Relaxed crystal structures

CuAu2TiSe4 (R-3m), relaxed in r2SCAN+rVV10:
{"group": "R-3m", "cell": {"a": 3.669, "c": 42.022}, "sites": [["Cu", "3a", 0, 0, 0], ["Au", "6c", 0, 0, 0.0729], ["Ti", "3b", 0, 0, 0.5], ["Se", "6c", 0, 0, 0.1317], ["Se", "6c", 0, 0, 0.3003]]}

CuAu2TiSe4 (P-42m), relaxed in r2SCAN+rVV10:
{"group": "P-42m", "cell": {"a": 5.874, "c": 5.736}, "sites": [["Ti", "1a", 0, 0, 0], ["Cu", "1c", 0, 0, 0.5], ["Au", "2e", 0.5, 0, 0], ["Se", "4n", 0.2344, 0.2344, 0.2644]]}

CuAu2TiSe4 (P21/m), relaxed in r2SCAN+rVV10:
{"group": "P2_1/m", "cell": {"a": 6.312, "b": 3.739, "c": 15.226, "beta": 101.29}, "sites": [["Ti", "2e", 0.7531, 0.75, 0.0124], ["Se", "2e", 0.1412, 0.75, 0.096], ["Se", "2e", 0.618, 0.25, 0.1069], ["Cu", "2e", -0.0097, 0.25, 0.1727], ["Se", "2e", 0.3274, 0.25, 0.2842], ["Au", "2e", 0.0203, 0.25, 0.3574], ["Au", "2e", 0.5315, 0.75, 0.3718], ["Se", "2e", 0.7538, 0.25, 0.4524]]}

CuTiSe2 (P3m1), relaxed in r2SCAN+rVV10:
{"group": "P3m1", "cell": {"a": 3.759, "c": 6.33}, "sites": [["Ti", "1a", 0, 0, 0], ["Se", "1b", "1/3", "2/3", 0.2499], ["Se", "1c", "2/3", "1/3", 0.7776], ["Cu", "1c", "2/3", "1/3", 0.4084]]}

CuAu2TiSe4 (P2/m), relaxed in r2SCAN+rVV10:
{"group": "P2/m", "cell": {"a": 10.475, "b": 3.646, "c": 20.722, "beta": 108.17}, "sites": [["Au", "2n", 0.199, 0.5, -0.0002], ["Se", "2n", 1.0019, 0.5, 0.0987], ["Se", "2n", 0.4271, 0.5, 0.08], ["Ti", "2m", 0.9697, 0, 0.181], ["Ti", "2m", 0.4656, 0, 0.1728], ["Se", "2m", 0.2776, 0, 0.2114], ["Se", "2m", 0.7342, 0, 0.1418], ["Cu", "2n", 0.2448, 0.5, 0.1314], ["Cu", "2n", 0.7994, 0.5, 0.2221], ["Se", "2n", 0.5981, 0.5, 0.256], ["Se", "2n", 1.0446, 0.5, 0.2736], ["Au", "2n", 0.5025, 0.5, 0.3496], ["Au", "2n", 0.9156, 0.5, 0.3543], ["Se", "2n", 0.3714, 0.5, 0.4261], ["Se", "2n", 0.8343, 0.5, 0.4515], ["Au", "1g", 0.5, 0, 0.5], ["Au", "1c", 0, 0, 0.5]]}

CuAu2TiSe4 (P21/m), relaxed in r2SCAN+rVV10:
{"group": "P2_1/m", "cell": {"a": 6.204, "b": 3.621, "c": 78.254, "beta": 90.71}, "sites": [["Cu", "2e", 0.1537, 0.25, 0.0031], ["Au", "2e", 0.4626, 0.75, 0.0135], ["Cu", "2e", 0.7547, 0.25, 0.0194], ["Au", "2e", 0.0481, 0.75, 0.0258], ["Cu", "2e", 0.363, 0.25, 0.0385], ["Cu", "2e", 0.6784, 0.75, 0.0432], ["Cu", "2e", -0.039, 0.25, 0.0507], ["Se", "2e", 0.1827, 0.75, 0.0586], ["Se", "2e", 0.6213, 0.25, 0.0628], ["Au", "2e", 0.355, 0.75, 0.1129], ["Au", "2e", 0.8531, 0.25, 0.1127], ["Se", "2e", 0.1781, 0.25, 0.0961], ["Se", "2e", 0.5307, 0.25, 0.1298], ["Au", "2e", 0.1867, 0.25, 0.1661], ["Au", "2e", 0.6866, 0.75, 0.1661], ["Se", "2e", 1.0111, 0.75, 0.1491], ["Se", "2e", 0.3621, 0.75, 0.1831], ["Au", "2e", 1.018, 0.75, 0.2192], ["Au", "2e", 0.518, 0.25, 0.2192], ["Se", "2e", 0.8426, 0.25, 0.2022], ["Se", "2e", 0.1936, 0.25, 0.2362], ["Au", "2e", 0.8493, 0.25, 0.2726], ["Au", "2e", 0.3493, 0.75, 0.2723], ["Se", "2e", 0.6748, 0.75, 0.2556], ["Se", "2e", 1.0273, 0.75, 0.2894], ["Ti", "2e", 0.2215, 0.25, 0.3459], ["Ti", "2e", 0.721, 0.75, 0.3461], ["Se", "2e", 0.5562, 0.25, 0.3652], ["Se", "2e", 0.0583, 0.75, 0.3651], ["Se", "2e", 0.8818, 0.25, 0.327], ["Se", "2e", 0.3846, 0.75, 0.3267], ["Ti", "2e", 0.2351, 0.25, 0.423], ["Ti", "2e", 0.7351, 0.75, 0.423], ["Se", "2e", 0.5722, 0.25, 0.4421], ["Se", "2e", 0.072, 0.75, 0.4422], ["Se", "2e", 0.8981, 0.25, 0.4038], ["Se", "2e", 0.3979, 0.75, 0.4039], ["Ti", "2e", 0.25, 0.25, 0.5], ["Se", "2e", 0.9129, 0.25, 0.4809], ["Se", "2e", 0.413, 0.75, 0.4809]]}

CuAu2TiSe4 (P-3), relaxed in r2SCAN+rVV10:
{"group": "P-3", "cell": {"a": 5.999, "c": 19.326}, "sites": [["Cu", "3e", 0.5, 0, 0], ["Se", "2d", "1/3", "2/3", 0.0772], ["Au", "6g", 0.8368, 0.6721, 0.1781], ["Se", "2c", 0, 0, 0.0852], ["Se", "2d", "2/3", "1/3", 0.2661], ["Ti", "1b", 0, 0, 0.5], ["Ti", "2d", "1/3", "2/3", 0.5003], ["Se", "6g", 0.3326, -0.0011, 0.4195]]}

CuAu2TiSe4 (P21/m), relaxed in r2SCAN+rVV10:
{"group": "P2_1/m", "cell": {"a": 6.136, "b": 3.628, "c": 79.892, "beta": 90.91}, "sites": [["Cu", "2e", 0.1327, 0.25, 0.0041], ["Au", "2e", 0.4412, 0.75, 0.0119], ["Cu", "2e", 0.7522, 0.25, 0.0182], ["Cu", "2e", 0.0346, 0.75, 0.0251], ["Au", "2e", 0.3766, 0.25, 0.0367], ["Se", "2e", 0.9589, 0.25, 0.0436], ["Au", "2e", 0.6618, 0.25, 0.0808], ["Au", "2e", 0.1539, 0.75, 0.0809], ["Se", "2e", 0.4763, 0.75, 0.0637], ["Se", "2e", 0.8318, 0.75, 0.0979], ["Au", "2e", 0.4849, 0.75, 0.1333], ["Au", "2e", -0.0164, 0.25, 0.1328], ["Se", "2e", 0.312, 0.25, 0.1165], ["Se", "2e", 0.6621, 0.25, 0.1499], ["Ti", "2e", 0.3647, 0.25, 0.2057], ["Ti", "2e", 0.865, 0.75, 0.2054], ["Se", "2e", 0.7039, 0.25, 0.2243], ["Se", "2e", 0.2017, 0.75, 0.2244], ["Se", "2e", 0.0265, 0.25, 0.1865], ["Se", "2e", 0.5237, 0.75, 0.1869], ["Ti", "2e", 0.3863, 0.25, 0.281], ["Ti", "2e", 0.886, 0.75, 0.2812], ["Se", "2e", 0.7245, 0.25, 0.3002], ["Se", "2e", 0.2273, 0.75, 0.2998], ["Se", "2e", 0.0472, 0.25, 0.2624], ["Se", "2e", 0.5494, 0.75, 0.2622], ["Au", "2e", 0.2658, 0.75, 0.3534], ["Au", "2e", 0.7662, 0.25, 0.3537], ["Se", "2e", 0.0888, 0.25, 0.3368], ["Se", "2e", 0.439, 0.25, 0.3702], ["Au", "2e", 0.0953, 0.25, 0.4061], ["Au", "2e", 0.5965, 0.75, 0.406], ["Se", "2e", 0.9215, 0.75, 0.3892], ["Se", "2e", 0.2704, 0.75, 0.4229], ["Ti", "2e", 0.9585, 0.75, 0.4596], ["Se", "2e", 0.7417, 0.75, 0.4864], ["Se", "2e", 0.779, 0.25, 0.4421], ["Se", "2e", 0.2443, 0.25, 0.4648], ["Cu", "2e", 0.6225, 0.25, 0.4684], ["Cu", "2e", 0.0259, 0.25, 0.4885]]}

CuAu2TiSe4 (P21/m), relaxed in r2SCAN+rVV10:
{"group": "P2_1/m", "cell": {"a": 6.779, "b": 3.577, "c": 13.804, "beta": 96.18}, "sites": [["Au", "2e", 0.7082, 0.25, 0.0842], ["Au", "2e", 0.3127, 0.25, 0.0728], ["Cu", "2e", 0.009, 0.75, 0.0684], ["Se", "2e", 0.0425, 0.25, 0.1891], ["Se", "2e", 0.531, 0.75, 0.1842], ["Se", "2e", 0.8973, 0.75, 0.3954], ["Se", "2e", 0.3976, 0.25, 0.3951], ["Ti", "2e", 0.2516, 0.75, 0.5008]]}

CuAu2TiSe4 (Pm), relaxed in r2SCAN+rVV10:
{"group": "Pm", "cell": {"a": 6.211, "b": 3.622, "c": 77.101, "beta": 88.68}, "sites": [["Cu", "1a", 0.1523, 0, 0.0031], ["Au", "1b", 0.4563, 0.5, 0.0139], ["Cu", "1a", 0.7462, 0, 0.0197], ["Au", "1b", 0.0362, 0.5, 0.0262], ["Cu", "1a", 0.3458, 0, 0.0392], ["Cu", "1b", 0.6589, 0.5, 0.0439], ["Cu", "1a", 0.9382, 0, 0.0515], ["Se", "1b", 0.1564, 0.5, 0.0595], ["Se", "1a", 0.5938, 0, 0.0639], ["Cu", "1b", 0.8489, 0.5, 0.9968], ["Au", "1a", 0.5455, 0, 0.9865], ["Cu", "1b", 0.2549, 0.5, 0.9804], ["Au", "1a", 0.9645, 0, 0.9736], ["Cu", "1b", 0.6635, 0.5, 0.9615], ["Cu", "1a", 0.3424, 0, 0.9567], ["Cu", "1b", 0.0641, 0.5, 0.9483], ["Se", "1a", 0.8531, 0, 0.9397], ["Se", "1b", 0.4161, 0.5, 0.9373], ["Au", "1b", 0.3007, 0.5, 0.1147], ["Au", "1a", 0.799, 0, 0.1145], ["Se", "1a", 0.1312, 0, 0.0976], ["Se", "1a", 0.4691, 0, 0.1318], ["Au", "1a", 0.1084, 0, 0.1686], ["Au", "1b", 0.6083, 0.5, 0.1687], ["Se", "1b", 0.9402, 0.5, 0.1514], ["Se", "1b", 0.2762, 0.5, 0.1859], ["Au", "1b", 0.9157, 0.5, 0.2226], ["Au", "1a", 0.4157, 0, 0.2226], ["Se", "1a", 0.7477, 0, 0.2053], ["Se", "1a", 0.0838, 0, 0.2398], ["Au", "1a", 0.7233, 0, 0.2765], ["Au", "1b", 0.2233, 0.5, 0.2765], ["Se", "1b", 0.5553, 0.5, 0.2592], ["Se", "1b", 0.8914, 0.5, 0.2937], ["Au", "1b", 0.5312, 0.5, 0.3304], ["Au", "1a", 0.0313, 0, 0.3304], ["Se", "1a", 0.3632, 0, 0.3131], ["Se", "1a", 0.6994, 0, 0.3477], ["Au", "1a", 0.3393, 0, 0.3843], ["Au", "1b", 0.8393, 0.5, 0.3843], ["Se", "1b", 0.1713, 0.5, 0.3671], ["Se", "1b", 0.5075, 0.5, 0.4016], ["Au", "1b", 0.1476, 0.5, 0.4382], ["Au", "1a", 0.6477, 0, 0.4382], ["Se", "1a", 0.9797, 0, 0.421], ["Se", "1a", 0.3158, 0, 0.4555], ["Au", "1a", 0.9559, 0, 0.4924], ["Au", "1b", 0.4562, 0.5, 0.4921], ["Se", "1b", 0.7889, 0.5, 0.4752], ["Se", "1b", 0.1267, 0.5, 0.5094], ["Ti", "1a", 0.3012, 0, 0.5667], ["Ti", "1b", 0.8005, 0.5, 0.5669], ["Se", "1a", 0.6271, 0, 0.5863], ["Se", "1b", 0.1294, 0.5, 0.5861], ["Se", "1a", 0.9699, 0, 0.5475], ["Se", "1b", 0.4729, 0.5, 0.5471], ["Ti", "1a", 0.2825, 0, 0.6449], ["Ti", "1b", 0.7825, 0.5, 0.6449], ["Se", "1a", 0.611, 0, 0.6643], ["Se", "1b", 0.1108, 0.5, 0.6643], ["Se", "1a", 0.954, 0, 0.6255], ["Se", "1b", 0.4539, 0.5, 0.6255], ["Ti", "1a", 0.2641, 0, 0.723], ["Ti", "1b", 0.7641, 0.5, 0.723], ["Se", "1a", 0.5925, 0, 0.7424], ["Se", "1b", 0.0925, 0.5, 0.7424], ["Se", "1a", 0.9356, 0, 0.7036], ["Se", "1b", 0.4356, 0.5, 0.7036], ["Ti", "1a", 0.245, 0, 0.801], ["Ti", "1b", 0.7449, 0.5, 0.801], ["Se", "1a", 0.5733, 0, 0.8205], ["Se", "1b", 0.0734, 0.5, 0.8205], ["Se", "1a", 0.9164, 0, 0.7816], ["Se", "1b", 0.4165, 0.5, 0.7816], ["Ti", "1a", 0.2251, 0, 0.879], ["Ti", "1b", 0.7258, 0.5, 0.8789], ["Se", "1a", 0.5541, 0, 0.8983], ["Se", "1b", 0.0531, 0.5, 0.8985], ["Se", "1a", 0.8971, 0, 0.8595], ["Se", "1b", 0.3963, 0.5, 0.8596]]}

CuAu2TiSe4 (P2/m), relaxed in r2SCAN+rVV10:
{"group": "P2/m", "cell": {"a": 7.192, "b": 3.688, "c": 26.578, "beta": 90.08}, "sites": [["Cu", "2m", 0.2432, 0, 0.3223], ["Cu", "2n", 0.1457, 0.5, 0.9738], ["Au", "2m", 0.2909, 0, 0.4945], ["Au", "2m", 0.4572, 0, 0.8639], ["Au", "2n", 0.0771, 0.5, 0.5863], ["Au", "2n", 0.4312, 0.5, 0.7821], ["Ti", "2m", 0.0512, 0, 0.8953], ["Ti", "2n", 0.1519, 0.5, 0.2456], ["Se", "2m", 0.046, 0, 0.7176], ["Se", "2m", 0.1599, 0, 0.4098], ["Se", "2m", 0.2373, 0, 0.1781], ["Se", "2m", 0.3141, 0, 0.5855], ["Se", "2m", 0.331, 0, 0.9503], ["Se", "2n", 0.1319, 0.5, 0.8285], ["Se", "2n", 0.1519, 0.5, 0.066], ["Se", "2n", 0.4334, 0.5, 0.303]]}
